Relaxed structures: Cmcm SnSe(010) on Fm-3m Na2Te(110)

6 cells of SnSe(010) on 3 of Na2Te(110), with [100] along [1-1-2]; the film is strained by +4.0% and −1.4% in the plane and −0.4% along its normal. The learned potential PET-MAD placed the film on the substrate, for up to three pairs of terminations. DFT then relaxed up to 6 Å on each side of the interface, with the rest of the substrate held and the rest of the film rigid, and the same atoms of each slab alone.

The interface (48 Na, 48 Se, 48 Sn and 24 Te atoms), relaxed in r2SCAN+rVV10:
168
Lattice="5.1078 7.2235 0 -10.2155 7.2235 0 0 0 56" pbc="T T F"
Te -2.543 3.611 7.338
Te -7.651 10.834 7.338
Te -2.543 10.834 7.338
Na 0.009 1.986 7.4
Na -5.099 5.235 7.405
Na 0.009 5.235 7.405
Na -5.098 9.209 7.4
Na 0.009 9.209 7.4
Na -5.099 12.459 7.405
Te -0.001 0.002 9.778
Na -2.553 1.822 9.846
Na -2.555 5.4 9.843
Na 2.553 5.401 9.843
Te -5.109 7.226 9.778
Te -0.001 7.226 9.778
Na -7.66 9.046 9.846
Na -2.553 9.046 9.846
Na -2.555 12.624 9.843
Na 0 1.806 12.386
Te -2.554 3.612 12.386
Te 2.554 3.612 12.386
Na -5.108 5.418 12.386
Na 0 5.418 12.386
Na -5.108 9.029 12.386
Na 0 9.029 12.386
Te -2.554 10.835 12.386
Na -5.108 12.641 12.386
Te 0 0 14.94
Na -2.554 1.806 14.94
Na -7.662 5.418 14.94
Na -2.554 5.418 14.94
Na 2.554 5.418 14.94
Te -5.108 7.223 14.94
Te 0 7.223 14.94
Na -7.662 9.029 14.94
Na -2.554 9.029 14.94
Na 0 1.806 17.494
Te -2.554 3.612 17.494
Te 2.554 3.612 17.494
Na -5.108 5.418 17.494
Na 0 5.418 17.494
Na -5.108 9.029 17.494
Na 0 9.029 17.494
Te -2.554 10.835 17.494
Na -5.108 12.641 17.494
Te 0 0 20.048
Na -2.554 1.806 20.048
Na -7.662 5.418 20.048
Na -2.554 5.418 20.048
Na 2.554 5.418 20.048
Te -5.108 7.223 20.048
Te 0 7.223 20.048
Na -7.662 9.029 20.048
Na -2.554 9.029 20.048
Na -5.096 9.078 22.547
Na -0.019 1.824 22.553
Te -2.538 3.631 22.638
Te 2.535 3.61 22.65
Na -5.124 5.38 22.55
Na 0.017 5.432 22.571
Na 0.011 9.079 22.564
Na -5.121 12.601 22.559
Te -2.556 10.837 22.656
Na -2.548 5.583 25.039
Te -5.114 7.234 24.971
Te 0.019 7.309 24.997
Te -5.13 14.41 24.966
Na -7.671 8.894 25.071
Na -2.468 1.805 25.248
Na -7.68 5.494 25.202
Na 2.459 5.473 25.227
Na -2.563 8.98 25.261
Sn -5.838 13.29 27.997
Sn -1.603 4.801 28.067
Sn -5.15 7.139 28.132
Sn -2.542 10.782 28.104
Sn 1.587 2.302 28.153
Se -4.924 3.849 28.248
Sn 0.655 8.227 28.177
Se -5.764 9.877 28.248
Se -1.432 1.505 28.292
Se 1.104 5.084 28.323
Se -8.18 6.32 28.322
Se -2.248 7.528 28.336
Se -1.898 4.503 30.697
Se -2.762 10.507 30.723
Se -8.721 9.282 30.799
Se -6.108 12.965 30.801
Sn -5.574 10.206 30.946
Sn -1.333 1.717 31.003
Sn -4.682 4.194 30.985
Se -5.27 6.905 31.001
Se 0.659 8.083 30.957
Sn 1.369 5.411 31.091
Sn -8.017 6.577 31.102
Sn -2.135 7.754 31.081
Sn -3.239 2.572 33.999
Sn -6.644 4.98 33.999
Sn -0.685 6.184 33.999
Sn -10.05 7.388 33.999
Sn -4.091 8.592 33.999
Sn -7.496 10.999 33.999
Se -0.256 3.174 34.216
Se -3.661 5.582 34.216
Se 2.298 6.786 34.216
Se -7.066 7.99 34.216
Se -1.107 9.194 34.216
Se -4.512 11.602 34.216
Se -3.235 2.57 36.691
Se -6.641 4.978 36.691
Se -0.681 6.181 36.691
Se -10.046 7.385 36.691
Se -4.087 8.589 36.691
Se -7.492 10.997 36.691
Sn -0.264 3.173 36.909
Sn -3.669 5.581 36.909
Sn 2.29 6.785 36.909
Sn -7.074 7.988 36.909
Sn -1.115 9.192 36.909
Sn -4.521 11.6 36.909
Sn -1.962 4.378 39.846
Sn -5.367 6.786 39.846
Sn 0.592 7.99 39.846
Sn -8.773 9.194 39.846
Sn -2.814 10.398 39.846
Sn -6.219 12.805 39.846
Se -1.533 1.369 40.063
Se -4.938 3.776 40.063
Se 1.021 4.98 40.063
Se -8.343 6.184 40.063
Se -2.384 7.388 40.063
Se -5.789 9.796 40.063
Se -1.958 4.376 42.538
Se -5.364 6.783 42.538
Se 0.595 7.987 42.538
Se -8.769 9.191 42.538
Se -2.81 10.395 42.538
Se -6.215 12.803 42.538
Sn -1.541 1.367 42.756
Sn -4.946 3.775 42.756
Sn 1.013 4.979 42.756
Sn -8.351 6.182 42.756
Sn -2.392 7.386 42.756
Sn -5.798 9.794 42.756
Sn -0.99 5.761 45.707
Sn -4.395 8.169 45.707
Sn 1.564 9.373 45.707
Sn -7.8 10.577 45.707
Sn -1.841 11.781 45.707
Sn -5.247 14.189 45.707
Se -0.357 3.041 45.971
Se -3.762 5.449 45.971
Se 2.197 6.652 45.971
Se -7.167 7.856 45.971
Se -1.208 9.06 45.971
Se -4.614 11.468 45.971
Se -3.315 2.446 48.4
Se -6.72 4.854 48.4
Se -0.761 6.057 48.4
Se -10.126 7.261 48.4
Se -4.167 8.465 48.4
Se -7.572 10.873 48.4
Sn -0.532 2.777 48.671
Sn -3.938 5.185 48.671
Sn 2.021 6.389 48.671
Sn -7.343 7.593 48.671
Sn -1.384 8.797 48.671
Sn -4.789 11.205 48.671

The strained slab of Cmcm SnSe(010) alone (48 Se and 48 Sn atoms), relaxed in r2SCAN+rVV10:
96
Lattice="5.1078 7.2235 0 -10.2155 7.2235 0 0 0 33.6" pbc="T T F"
Sn -2.301 3.953 6.529
Sn -5.707 6.361 6.529
Sn 0.252 7.565 6.529
Sn -9.112 8.769 6.529
Sn -3.153 9.973 6.529
Sn -6.558 12.38 6.528
Se -1.681 1.219 6.793
Se -5.087 3.626 6.793
Se 0.872 4.83 6.793
Se -8.492 6.034 6.793
Se -2.533 7.239 6.793
Se -5.938 9.646 6.793
Se -2.113 4.221 9.209
Se -5.518 6.629 9.209
Se 0.441 7.833 9.209
Se -8.923 9.037 9.209
Se -2.964 10.24 9.209
Se -6.369 12.648 9.209
Sn 0.666 4.54 9.482
Sn -2.739 6.948 9.482
Sn 3.22 8.152 9.482
Sn -6.144 9.356 9.482
Sn -0.185 10.56 9.482
Sn -3.59 12.967 9.482
Sn -3.307 2.535 12.424
Sn -6.712 4.943 12.424
Sn -0.753 6.147 12.424
Sn -10.117 7.351 12.424
Sn -4.158 8.555 12.424
Sn -7.563 10.962 12.424
Se -0.323 3.137 12.641
Se -3.728 5.545 12.641
Se 2.231 6.749 12.641
Se -7.134 7.953 12.641
Se -1.174 9.157 12.641
Se -4.58 11.565 12.641
Se -3.303 2.533 15.116
Se -6.708 4.941 15.116
Se -0.749 6.145 15.116
Se -10.113 7.348 15.116
Se -4.154 8.552 15.116
Se -7.559 10.96 15.116
Sn -0.332 3.136 15.334
Sn -3.737 5.544 15.334
Sn 2.222 6.748 15.334
Sn -7.142 7.951 15.334
Sn -1.183 9.155 15.334
Sn -4.588 11.563 15.334
Sn -2.03 4.341 18.27
Sn -5.435 6.749 18.27
Sn 0.524 7.953 18.27
Sn -8.84 9.157 18.27
Sn -2.881 10.361 18.27
Sn -6.286 12.768 18.27
Se -1.6 1.332 18.487
Se -5.005 3.739 18.487
Se 0.954 4.943 18.487
Se -8.41 6.147 18.487
Se -2.451 7.351 18.487
Se -5.857 9.759 18.487
Se -2.026 4.339 20.962
Se -5.431 6.747 20.962
Se 0.528 7.95 20.962
Se -8.836 9.154 20.962
Se -2.877 10.358 20.962
Se -6.282 12.766 20.962
Sn -1.609 1.33 21.181
Sn -5.014 3.738 21.181
Sn 0.945 4.942 21.181
Sn -8.419 6.146 21.181
Sn -2.46 7.349 21.181
Sn -5.865 9.757 21.181
Sn -1.058 5.725 24.132
Sn -4.463 8.133 24.132
Sn 1.496 9.336 24.132
Sn -7.868 10.54 24.132
Sn -1.909 11.744 24.132
Sn -5.314 14.152 24.132
Se -0.425 3.004 24.396
Se -3.83 5.412 24.396
Se 2.129 6.616 24.396
Se -7.235 7.819 24.396
Se -1.276 9.024 24.396
Se -4.681 11.431 24.396
Se -3.383 2.409 26.825
Se -6.788 4.817 26.825
Se -0.829 6.021 26.825
Se -10.193 7.224 26.825
Se -4.234 8.428 26.825
Se -7.639 10.836 26.825
Sn -0.6 2.74 27.096
Sn -4.005 5.148 27.096
Sn 1.954 6.352 27.096
Sn -7.41 7.556 27.096
Sn -1.451 8.76 27.096
Sn -4.856 11.168 27.096
